Relaxed structures from a DFT study of Ti(C6H6) adsorbed on N/Ti-terminated TiN(100)

They can include metastable forms and reference structures, such as a clean host or a free molecule. Learned potentials proposed many of the starting structures, and made any amorphous part.

A slab (C6H6N48Ti49), relaxed in rev-vdW-DF2 with the first 48 atoms held:
109
Lattice="10.7848 0 0 -4.148 9.9552 0 0 0 25" pbc="T T F"
N 0.01 0 6
Ti 2.084 0.415 6
N 4.158 0.83 6
Ti 6.232 1.244 6
N 8.306 1.659 6
Ti -0.405 2.074 6
N 1.669 2.489 6
Ti 3.743 2.904 6
N 5.817 3.318 6
Ti 7.891 3.733 6
N -0.82 4.148 6
Ti 1.254 4.563 6
N 3.328 4.978 6
Ti 5.402 5.392 6
N 7.476 5.807 6
Ti -1.234 6.222 6
N 0.84 6.637 6
Ti 2.914 7.052 6
N 4.988 7.466 6
Ti 7.062 7.881 6
N -1.649 8.296 6
Ti 0.425 8.711 6
N 2.499 9.126 6
Ti 4.573 9.54 6
Ti 0.01 0 8.115
N 2.084 0.415 8.115
Ti 4.158 0.83 8.115
N 6.232 1.244 8.115
Ti 8.306 1.659 8.115
N -0.405 2.074 8.115
Ti 1.669 2.489 8.115
N 3.743 2.904 8.115
Ti 5.817 3.318 8.115
N 7.891 3.733 8.115
Ti -0.82 4.148 8.115
N 1.254 4.563 8.115
Ti 3.328 4.978 8.115
N 5.402 5.392 8.115
Ti 7.476 5.807 8.115
N -1.234 6.222 8.115
Ti 0.84 6.637 8.115
N 2.914 7.052 8.115
Ti 4.988 7.466 8.115
N 7.062 7.881 8.115
Ti -1.649 8.296 8.115
N 0.425 8.711 8.115
Ti 2.499 9.126 8.115
N 4.573 9.54 8.115
Ti 2.075 0.411 10.22
N 4.159 0.833 10.242
Ti 6.253 1.236 10.235
N 8.305 1.656 10.246
Ti -0.42 2.057 10.236
N 1.668 2.49 10.24
Ti 3.745 2.904 10.212
N 5.816 3.317 10.241
Ti 7.891 3.719 10.225
N -0.819 4.148 10.24
Ti 1.256 4.564 10.21
N 3.328 4.977 10.238
Ti 5.401 5.398 10.215
N 7.479 5.806 10.241
Ti -1.235 6.226 10.211
N 0.839 6.636 10.238
Ti 2.919 7.061 10.226
Ti 7.051 7.892 10.225
N -1.648 8.295 10.24
Ti 0.432 8.714 10.22
N 2.5 9.127 10.249
N -4.139 9.953 10.246
N 4.989 7.467 10.251
Ti 4.574 9.544 10.297
Ti 4.151 0.845 12.233
Ti 1.67 2.505 12.231
Ti 5.798 3.324 12.231
Ti -0.805 4.157 12.23
Ti 3.314 4.973 12.231
Ti 7.493 5.809 12.232
Ti 0.839 6.622 12.232
Ti -1.64 8.281 12.234
Ti 0.098 0.008 12.282
Ti 8.285 1.74 12.309
Ti 5.005 7.383 12.274
Ti 2.419 9.105 12.284
N 2.095 0.418 12.396
N 6.206 1.262 12.378
N -0.388 2.1 12.382
N 3.74 2.905 12.382
N 7.889 3.755 12.389
N 1.255 4.563 12.386
N 5.402 5.386 12.393
N -1.232 6.222 12.382
N 2.901 7.032 12.381
N 7.082 7.868 12.379
N 0.417 8.707 12.395
N 4.577 9.523 12.362
Ti 4.552 9.741 14.246
H 7.985 2.668 15.015
C 8.258 1.653 15.31
H 6.177 0.999 15.641
H -0.396 2.107 15.56
C 9.606 1.37 15.745
C 7.227 0.736 15.775
C 9.947 0.112 16.229
C 3.426 9.461 16.326
C 4.793 9.05 16.406
H -3.942 9.836 16.445
H 2.638 8.757 16.596
H 5.057 8.081 16.823

A slab (C6H6N48Ti49), relaxed in rev-vdW-DF2 with the first 48 atoms held:
109
Lattice="10.7848 0 0 -4.148 9.9552 0 0 0 25" pbc="T T F"
N 0.01 0 6
Ti 2.084 0.415 6
N 4.158 0.83 6
Ti 6.232 1.244 6
N 8.306 1.659 6
Ti -0.405 2.074 6
N 1.669 2.489 6
Ti 3.743 2.904 6
N 5.817 3.318 6
Ti 7.891 3.733 6
N -0.82 4.148 6
Ti 1.254 4.563 6
N 3.328 4.978 6
Ti 5.402 5.392 6
N 7.476 5.807 6
Ti -1.234 6.222 6
N 0.84 6.637 6
Ti 2.914 7.052 6
N 4.988 7.466 6
Ti 7.062 7.881 6
N -1.649 8.296 6
Ti 0.425 8.711 6
N 2.499 9.126 6
Ti 4.573 9.54 6
Ti 0.01 0 8.115
N 2.084 0.415 8.115
Ti 4.158 0.83 8.115
N 6.232 1.244 8.115
Ti 8.306 1.659 8.115
N -0.405 2.074 8.115
Ti 1.669 2.489 8.115
N 3.743 2.904 8.115
Ti 5.817 3.318 8.115
N 7.891 3.733 8.115
Ti -0.82 4.148 8.115
N 1.254 4.563 8.115
Ti 3.328 4.978 8.115
N 5.402 5.392 8.115
Ti 7.476 5.807 8.115
N -1.234 6.222 8.115
Ti 0.84 6.637 8.115
N 2.914 7.052 8.115
Ti 4.988 7.466 8.115
N 7.062 7.881 8.115
Ti -1.649 8.296 8.115
N 0.425 8.711 8.115
Ti 2.499 9.126 8.115
N 4.573 9.54 8.115
N 0.011 -0.001 10.24
Ti 2.084 0.417 10.21
N 4.158 0.829 10.238
Ti 6.232 1.252 10.22
N 8.308 1.661 10.242
Ti -0.406 2.076 10.212
N 1.669 2.488 10.237
Ti 3.75 2.912 10.226
N 5.818 3.32 10.248
Ti 7.876 3.749 10.236
N -0.821 4.146 10.241
Ti 1.259 4.564 10.215
N 7.474 5.806 10.246
Ti -1.247 6.217 10.225
N 0.838 6.638 10.241
Ti 2.929 7.045 10.226
N 4.987 7.464 10.247
Ti 7.052 7.861 10.235
N -1.649 8.297 10.239
Ti 0.429 8.712 10.211
N 2.498 9.126 10.24
Ti 4.573 9.531 10.22
N 3.328 4.979 10.251
Ti 5.406 5.394 10.297
Ti 0.025 0.008 12.231
Ti 4.144 0.823 12.232
Ti 8.322 1.658 12.234
Ti 1.67 2.474 12.231
Ti -0.808 4.133 12.232
Ti 0.835 6.652 12.232
Ti -1.646 8.313 12.229
Ti 2.483 9.128 12.234
Ti 5.828 3.235 12.284
Ti 3.245 4.961 12.274
Ti 7.559 5.822 12.31
Ti 4.964 7.549 12.283
N 2.084 0.415 12.386
N 6.232 1.235 12.395
N -0.403 2.072 12.383
N 3.729 2.883 12.379
N 7.916 3.716 12.38
N 1.248 4.559 12.393
N 5.385 5.388 12.362
N -1.214 6.228 12.389
N 2.894 7.065 12.38
N 7.08 7.908 12.38
N 0.424 8.712 12.382
N 4.572 9.551 12.396
Ti 5.598 5.44 14.246
H -2.264 5.981 15.002
C 7.488 5.795 15.302
H 7.777 3.634 15.608
H 7 7.92 15.586
C 7.098 4.474 15.762
C 6.661 6.896 15.754
C 5.833 4.255 16.294
C 5.391 6.665 16.269
C 4.887 5.326 16.41
H 5.527 3.239 16.548
H 4.745 7.51 16.508
H 3.9 5.149 16.831

A slab (C6H6N48Ti49), relaxed in rev-vdW-DF2 with the first 48 atoms held:
109
Lattice="10.7848 0 0 -4.148 9.9552 0 0 0 25" pbc="T T F"
N 0.01 0 6
Ti 2.084 0.415 6
N 4.158 0.83 6
Ti 6.232 1.244 6
N 8.306 1.659 6
Ti -0.405 2.074 6
N 1.669 2.489 6
Ti 3.743 2.904 6
N 5.817 3.318 6
Ti 7.891 3.733 6
N -0.82 4.148 6
Ti 1.254 4.563 6
N 3.328 4.978 6
Ti 5.402 5.392 6
N 7.476 5.807 6
Ti -1.234 6.222 6
N 0.84 6.637 6
Ti 2.914 7.052 6
N 4.988 7.466 6
Ti 7.062 7.881 6
N -1.649 8.296 6
Ti 0.425 8.711 6
N 2.499 9.126 6
Ti 4.573 9.54 6
Ti 0.01 0 8.115
N 2.084 0.415 8.115
Ti 4.158 0.83 8.115
N 6.232 1.244 8.115
Ti 8.306 1.659 8.115
N -0.405 2.074 8.115
Ti 1.669 2.489 8.115
N 3.743 2.904 8.115
Ti 5.817 3.318 8.115
N 7.891 3.733 8.115
Ti -0.82 4.148 8.115
N 1.254 4.563 8.115
Ti 3.328 4.978 8.115
N 5.402 5.392 8.115
Ti 7.476 5.807 8.115
N -1.234 6.222 8.115
Ti 0.84 6.637 8.115
N 2.914 7.052 8.115
Ti 4.988 7.466 8.115
N 7.062 7.881 8.115
Ti -1.649 8.296 8.115
N 0.425 8.711 8.115
Ti 2.499 9.126 8.115
N 4.573 9.54 8.115
Ti 2.076 0.4 10.225
N 4.153 0.834 10.244
Ti 6.226 1.265 10.214
N 8.307 1.659 10.235
Ti -0.397 2.056 10.217
N 1.676 2.485 10.243
Ti 3.754 2.918 10.225
Ti 7.888 3.724 10.198
N -0.806 4.14 10.233
Ti 1.274 4.564 10.217
N 7.486 5.802 10.216
Ti -1.226 6.229 10.198
N 0.841 6.637 10.235
Ti 2.91 7.048 10.206
N 4.978 7.473 10.224
Ti 0.404 8.71 10.214
N 2.485 9.136 10.23
Ti 4.575 9.546 10.205
N 5.821 3.332 10.26
N 3.338 4.986 10.259
Ti 5.415 5.415 10.301
Ti 7.047 7.863 10.298
N -1.659 8.288 10.259
N -4.141 9.944 10.257
Ti 4.144 0.84 12.238
Ti 8.307 1.662 12.224
Ti 1.684 2.481 12.235
Ti -0.77 4.116 12.223
Ti 7.618 5.715 12.217
Ti 0.839 6.636 12.225
Ti 2.444 9.163 12.213
Ti 0.011 0.025 12.256
Ti 5.827 3.299 12.263
Ti 3.308 4.969 12.258
Ti 4.832 7.572 12.254
Ti -1.624 8.296 12.262
N 2.076 0.402 12.405
N 6.223 1.259 12.386
N -0.395 2.062 12.388
N 3.753 2.917 12.405
N 7.928 3.705 12.365
N 1.271 4.56 12.388
N -1.193 6.2 12.364
N 2.871 7.071 12.366
N 0.409 8.715 12.387
N 4.539 9.574 12.364
N 5.456 5.455 12.507
N 7.029 7.814 12.491
Ti 6.241 6.661 14.128
H 3.758 8.333 14.826
C 4.643 7.768 15.119
H 5.904 9.558 15.348
H 3.519 5.918 15.533
C 5.834 8.486 15.542
C 4.48 6.423 15.648
C 6.92 7.795 16.077
C 5.571 5.742 16.189
C 6.865 6.368 16.26
H -2.929 8.322 16.272
H 5.47 4.693 16.472
H 7.711 5.835 16.689

A slab (C6H6N48Ti49), relaxed in rev-vdW-DF2 with the first 48 atoms held:
109
Lattice="10.7848 0 0 -4.148 9.9552 0 0 0 25" pbc="T T F"
N 0.01 0 6
Ti 2.084 0.415 6
N 4.158 0.83 6
Ti 6.232 1.244 6
N 8.306 1.659 6
Ti -0.405 2.074 6
N 1.669 2.489 6
Ti 3.743 2.904 6
N 5.817 3.318 6
Ti 7.891 3.733 6
N -0.82 4.148 6
Ti 1.254 4.563 6
N 3.328 4.978 6
Ti 5.402 5.392 6
N 7.476 5.807 6
Ti -1.234 6.222 6
N 0.84 6.637 6
Ti 2.914 7.052 6
N 4.988 7.466 6
Ti 7.062 7.881 6
N -1.649 8.296 6
Ti 0.425 8.711 6
N 2.499 9.126 6
Ti 4.573 9.54 6
Ti 0.01 0 8.115
N 2.084 0.415 8.115
Ti 4.158 0.83 8.115
N 6.232 1.244 8.115
Ti 8.306 1.659 8.115
N -0.405 2.074 8.115
Ti 1.669 2.489 8.115
N 3.743 2.904 8.115
Ti 5.817 3.318 8.115
N 7.891 3.733 8.115
Ti -0.82 4.148 8.115
N 1.254 4.563 8.115
Ti 3.328 4.978 8.115
N 5.402 5.392 8.115
Ti 7.476 5.807 8.115
N -1.234 6.222 8.115
Ti 0.84 6.637 8.115
N 2.914 7.052 8.115
Ti 4.988 7.466 8.115
N 7.062 7.881 8.115
Ti -1.649 8.296 8.115
N 0.425 8.711 8.115
Ti 2.499 9.126 8.115
N 4.573 9.54 8.115
N 0.012 0.002 10.241
Ti 2.1 0.399 10.238
N 4.158 0.829 10.247
Ti 6.226 1.236 10.225
N 8.307 1.661 10.237
Ti -0.403 2.071 10.212
N 1.667 2.487 10.242
Ti 3.743 2.897 10.22
N 5.817 3.32 10.238
Ti 7.891 3.731 10.21
N -0.821 4.148 10.239
Ti 1.254 4.572 10.22
N 3.329 4.978 10.24
Ti 5.397 5.392 10.211
N 7.476 5.806 10.239
Ti -1.225 6.241 10.232
N 0.84 6.639 10.249
Ti 2.898 7.058 10.226
N 4.989 7.465 10.241
Ti 7.074 7.887 10.225
N -1.647 8.297 10.246
Ti 4.568 9.539 10.215
Ti 0.422 8.71 10.296
N 2.499 9.124 10.251
Ti -0.001 0.015 12.232
Ti 8.306 1.675 12.231
Ti 1.653 2.49 12.234
Ti 5.831 3.327 12.231
Ti -0.835 4.141 12.231
Ti 3.343 4.977 12.235
Ti 7.473 5.789 12.229
Ti 4.992 7.452 12.232
Ti 4.15 0.917 12.283
Ti 0.86 6.556 12.283
Ti -1.731 8.276 12.308
Ti 2.582 9.144 12.274
N 2.061 0.431 12.382
N 6.247 1.267 12.377
N -0.406 2.076 12.383
N 3.744 2.915 12.396
N 7.891 3.733 12.385
N 1.254 4.553 12.396
N 5.402 5.392 12.382
N -1.254 6.194 12.377
N 2.931 7.04 12.382
N 7.041 7.875 12.389
N 0.442 8.716 12.361
N 4.579 9.545 12.393
Ti 0.224 8.7 14.245
H -2.672 8.046 15.025
C -1.654 8.31 15.317
H 2.075 0.498 15.515
H -1.033 6.227 15.698
C -1.349 9.663 15.72
C -0.754 7.275 15.807
C 4.061 0.04 16.199
H 4.308 1.085 16.391
C 0.481 7.615 16.352
C 0.914 8.978 16.4
H 1.173 6.823 16.641
H 1.886 9.237 16.814

A slab (C6H6N48Ti49), relaxed in rev-vdW-DF2 with the first 48 atoms held:
109
Lattice="10.7848 0 0 -4.148 9.9552 0 0 0 25" pbc="T T F"
N 0.01 0 6
Ti 2.084 0.415 6
N 4.158 0.83 6
Ti 6.232 1.244 6
N 8.306 1.659 6
Ti -0.405 2.074 6
N 1.669 2.489 6
Ti 3.743 2.904 6
N 5.817 3.318 6
Ti 7.891 3.733 6
N -0.82 4.148 6
Ti 1.254 4.563 6
N 3.328 4.978 6
Ti 5.402 5.392 6
N 7.476 5.807 6
Ti -1.234 6.222 6
N 0.84 6.637 6
Ti 2.914 7.052 6
N 4.988 7.466 6
Ti 7.062 7.881 6
N -1.649 8.296 6
Ti 0.425 8.711 6
N 2.499 9.126 6
Ti 4.573 9.54 6
Ti 0.01 0 8.115
N 2.084 0.415 8.115
Ti 4.158 0.83 8.115
N 6.232 1.244 8.115
Ti 8.306 1.659 8.115
N -0.405 2.074 8.115
Ti 1.669 2.489 8.115
N 3.743 2.904 8.115
Ti 5.817 3.318 8.115
N 7.891 3.733 8.115
Ti -0.82 4.148 8.115
N 1.254 4.563 8.115
Ti 3.328 4.978 8.115
N 5.402 5.392 8.115
Ti 7.476 5.807 8.115
N -1.234 6.222 8.115
Ti 0.84 6.637 8.115
N 2.914 7.052 8.115
Ti 4.988 7.466 8.115
N 7.062 7.881 8.115
Ti -1.649 8.296 8.115
N 0.425 8.711 8.115
Ti 2.499 9.126 8.115
N 4.573 9.54 8.115
N 0.01 0 10.246
N 4.156 0.828 10.249
Ti 6.224 1.241 10.22
N 8.307 1.662 10.242
Ti -0.383 2.065 10.239
N 1.669 2.486 10.245
Ti 3.73 2.888 10.231
N 5.817 3.32 10.239
Ti 7.895 3.732 10.212
N -0.82 4.145 10.242
Ti 1.254 4.55 10.225
N 3.33 4.979 10.238
Ti 5.404 5.394 10.209
N 7.476 5.805 10.237
Ti -1.235 6.226 10.216
N 0.842 6.636 10.241
Ti 2.911 7.057 10.211
N 4.986 7.465 10.237
Ti 7.066 7.89 10.224
Ti 0.412 8.723 10.227
N 2.498 9.125 10.241
Ti 4.578 9.543 10.22
Ti 2.083 0.418 10.296
N -1.648 8.296 10.251
Ti 8.299 1.674 12.235
Ti 5.819 3.335 12.23
Ti -0.836 4.151 12.234
Ti 3.344 4.99 12.227
Ti 7.462 5.801 12.231
Ti 0.854 6.639 12.232
Ti 4.984 7.449 12.231
Ti 2.504 9.113 12.235
Ti 4.238 0.844 12.284
Ti 1.662 2.575 12.307
Ti -1.636 8.212 12.274
Ti 6.561 9.926 12.281
N 2.083 0.397 12.361
N 6.24 1.249 12.396
N -0.426 2.087 12.387
N 3.763 2.934 12.373
N 7.89 3.733 12.383
N 1.253 4.585 12.39
N 5.403 5.393 12.385
N -1.236 6.215 12.393
N 2.913 7.052 12.382
N 7.046 7.858 12.375
N 0.44 8.7 12.385
N 4.561 9.535 12.395
Ti 2.008 0.61 14.245
H 1.719 3.563 15.042
C 1.773 2.511 15.329
H -0.389 2.262 15.505
C 0.583 1.813 15.721
H 3.954 2.542 15.701
C 3.042 1.953 15.796
C 0.641 0.488 16.148
H 6.358 9.886 16.319
C 3.076 0.685 16.378
C -2.228 9.813 16.397
H 4.038 0.266 16.679
H -2.185 8.805 16.805
